Relaxed surfaces of Co3Ga2 (R-3m)

Miller indices refer to the conventional cell with roughly a = 4.9 Å, c = 18.3 Å. A slab's termination, or an adsorbate's site, needn't be the most stable one. Unless it was free, the lattice is the bulk crystal's, which may come from another functional.

A (0001) slab (12 Co and 8 Ga atoms, net moment 1 μB), relaxed in r2SCAN with the first 6 atoms held:
20
Lattice="4.9581 0 0 -2.479 4.2938 0 0 0 24.3269" pbc="T T F"
Co 1.244 0.718 11.095
Co 3.714 0.718 11.095
Co 2.479 2.857 11.095
Ga 0 2.863 11.206
Ga 0 0 13.14
Ga 2.479 1.431 13.121
Ga 0 2.863 6.946
Ga 2.479 1.431 6.953
Ga 0 0 8.919
Co 2.479 0.003 9.056
Co 1.242 2.146 9.056
Co 3.716 2.146 9.056
Ga 0 2.863 15.005
Co 1.238 0.715 15.174
Co 3.72 0.715 15.174
Co 2.479 2.864 15.174
Co 0 1.417 17.167
Co -1.252 3.585 17.167
Co 1.252 3.585 17.167
Ga 2.479 1.431 17.506

A (10-11) slab (36 Co and 24 Ga atoms), relaxed in r2SCAN:
60
Lattice="4.9581 0 0 0 12.5532 0 0 0 25.6843" pbc="T T F"
Ga 2.479 4.152 6.949
Ga 0 10.428 6.949
Co 0 4.19 7.202
Co 2.479 10.467 7.202
Ga 2.479 0.333 7.993
Ga 0 6.609 7.993
Co 1.264 2.428 8.241
Co 3.694 2.428 8.241
Co 1.215 8.705 8.241
Co 3.743 8.705 8.241
Co 1.259 4.747 9.12
Co 3.699 4.747 9.12
Co 1.22 11.023 9.12
Co 3.738 11.023 9.12
Ga 0 0.63 9.276
Ga 2.479 6.906 9.276
Co 0 2.949 10.28
Co 2.479 9.226 10.28
Ga 2.479 2.802 10.361
Ga 0 9.079 10.361
Co 2.479 5.266 11.203
Ga 0 5.372 11.18
Co 0 11.543 11.203
Ga 2.479 11.649 11.18
Ga 0 1.289 12.132
Ga 2.479 7.565 12.132
Co 1.243 3.451 12.392
Co 3.715 3.451 12.392
Co 1.236 9.727 12.392
Co 3.722 9.727 12.392
Co 1.243 5.763 13.292
Co 3.715 5.763 13.292
Co 1.236 12.04 13.292
Co 3.722 12.04 13.292
Ga 2.479 1.649 13.552
Ga 0 7.925 13.552
Ga 0 3.842 14.504
Co 2.479 3.948 14.482
Ga 2.479 10.118 14.504
Co 0 10.224 14.482
Ga 0 0.135 15.323
Ga 2.479 6.412 15.323
Co 0 6.265 15.405
Co 2.479 12.542 15.405
Ga 2.479 2.308 16.408
Ga 0 8.584 16.408
Co 1.259 4.467 16.564
Co 3.699 4.467 16.564
Co 1.22 10.744 16.564
Co 3.738 10.744 16.564
Co 1.215 0.509 17.443
Co 3.743 0.509 17.443
Co 1.264 6.786 17.443
Co 3.694 6.786 17.443
Ga 0 2.605 17.691
Ga 2.479 8.881 17.691
Co 0 5.024 18.482
Co 2.479 11.301 18.482
Ga 2.479 5.062 18.735
Ga 0 11.339 18.735

A (01-12) slab (36 Co and 24 Ga atoms), relaxed in r2SCAN:
60
Lattice="4.9581 0 0 0 13.4969 0 0 0 24.0522" pbc="T T F"
Ga 0 5.43 6.948
Ga 0 12.179 6.948
Co 2.479 5.462 7.226
Co 2.479 12.21 7.226
Co 1.277 0.821 7.383
Co 3.681 0.821 7.383
Ga 2.479 2.973 7.442
Co 1.277 7.57 7.383
Co 3.681 7.57 7.383
Ga 2.479 9.721 7.442
Ga 0 2.451 8.713
Ga 0 9.2 8.713
Co 1.218 4.568 8.983
Co 3.74 4.568 8.983
Co 1.218 11.316 8.983
Co 3.74 11.316 8.983
Co 0 6.717 9.247
Co 0 13.465 9.247
Ga 2.479 0.05 9.419
Ga 2.479 6.799 9.419
Ga 2.479 3.56 10.84
Ga 2.479 10.308 10.84
Co 0 3.651 10.919
Co 0 10.4 10.919
Co 1.21 5.775 11.217
Co 3.748 5.775 11.217
Co 1.21 12.523 11.217
Co 3.748 12.523 11.217
Ga 0 1.197 11.379
Ga 0 7.946 11.379
Ga 2.479 0.624 12.673
Ga 2.479 7.373 12.673
Co 1.269 2.795 12.835
Co 3.689 2.795 12.835
Co 1.269 9.544 12.835
Co 3.689 9.544 12.835
Co 2.479 4.918 13.133
Co 2.479 11.667 13.133
Ga 0 5.01 13.212
Ga 0 11.758 13.212
Ga 0 1.771 14.633
Ga 0 8.519 14.633
Co 2.479 1.853 14.805
Co 2.479 8.602 14.805
Co 1.261 4.002 15.069
Co 3.697 4.002 15.069
Co 1.261 10.751 15.069
Co 3.697 10.751 15.069
Ga 2.479 6.119 15.339
Ga 2.479 12.867 15.339
Ga 0 5.597 16.61
Ga 0 12.345 16.61
Co 1.202 1 16.669
Co 3.756 1 16.669
Co 1.202 7.748 16.669
Co 3.756 7.748 16.669
Co 0 3.108 16.826
Co 0 9.856 16.826
Ga 2.479 3.14 17.104
Ga 2.479 9.888 17.104

A (02-21) slab (36 Co and 24 Ga atoms), relaxed in r2SCAN:
60
Lattice="4.9581 0 0 -2.479 12.306 0 0 0 26.1055" pbc="T T F"
Ga 0 12.033 7.247
Ga 2.473 3.784 7.333
Co -0.006 3.697 7.568
Co -1.247 9.953 7.603
Co 1.178 9.953 7.707
Ga 2.441 7.8 7.845
Co 1.256 1.718 7.975
Co 3.686 1.724 7.978
Co -0.045 7.927 8.051
Ga 2.461 11.976 8.264
Ga 0.007 5.706 9.037
Co 1.254 3.606 9.584
Co 3.701 3.609 9.588
Co 2.48 9.799 9.67
Ga -0.009 9.922 9.795
Ga 2.476 1.354 10.105
Co -0.002 1.512 10.079
Co -1.259 7.661 10.062
Co 1.251 7.677 10.07
Ga 2.473 5.569 10.513
Ga 2.482 11.637 11.295
Co 2.48 3.375 11.725
Ga 0.001 3.481 11.749
Co -1.265 9.523 11.82
Co 1.265 9.516 11.818
Co 1.246 1.272 12.241
Co 3.712 1.268 12.239
Ga -0.003 7.309 12.156
Co 2.477 7.407 12.19
Ga 0.001 11.493 12.723
Ga 2.478 5.218 13.383
Co 1.246 3.137 13.867
Co 3.713 3.133 13.865
Co 0.002 9.304 13.916
Ga 2.482 9.402 13.949
Co -1.214 7.188 14.285
Co 1.214 7.195 14.287
Ga -0.001 0.924 14.356
Co 2.478 1.03 14.38
Ga -0.003 5.074 14.81
Ga 0.006 11.142 15.592
Co 0.002 2.893 16.027
Ga 2.482 3.051 16.001
Co 1.228 9.034 16.035
Co -1.22 9.05 16.043
Ga 2.488 6.789 16.311
Co -0.001 6.912 16.436
Co 1.257 0.797 16.518
Co 3.704 0.799 16.521
Ga 2.473 11.005 17.068
Ga 0.018 4.735 17.842
Co 1.272 2.681 18.127
Co 3.702 2.687 18.13
Co 2.524 8.784 18.055
Ga 0.038 8.911 18.261
Co 1.301 6.758 18.398
Co 0.006 0.708 18.537
Co -1.232 6.758 18.502
Ga 2.485 0.621 18.772
Ga 2.479 4.678 18.858
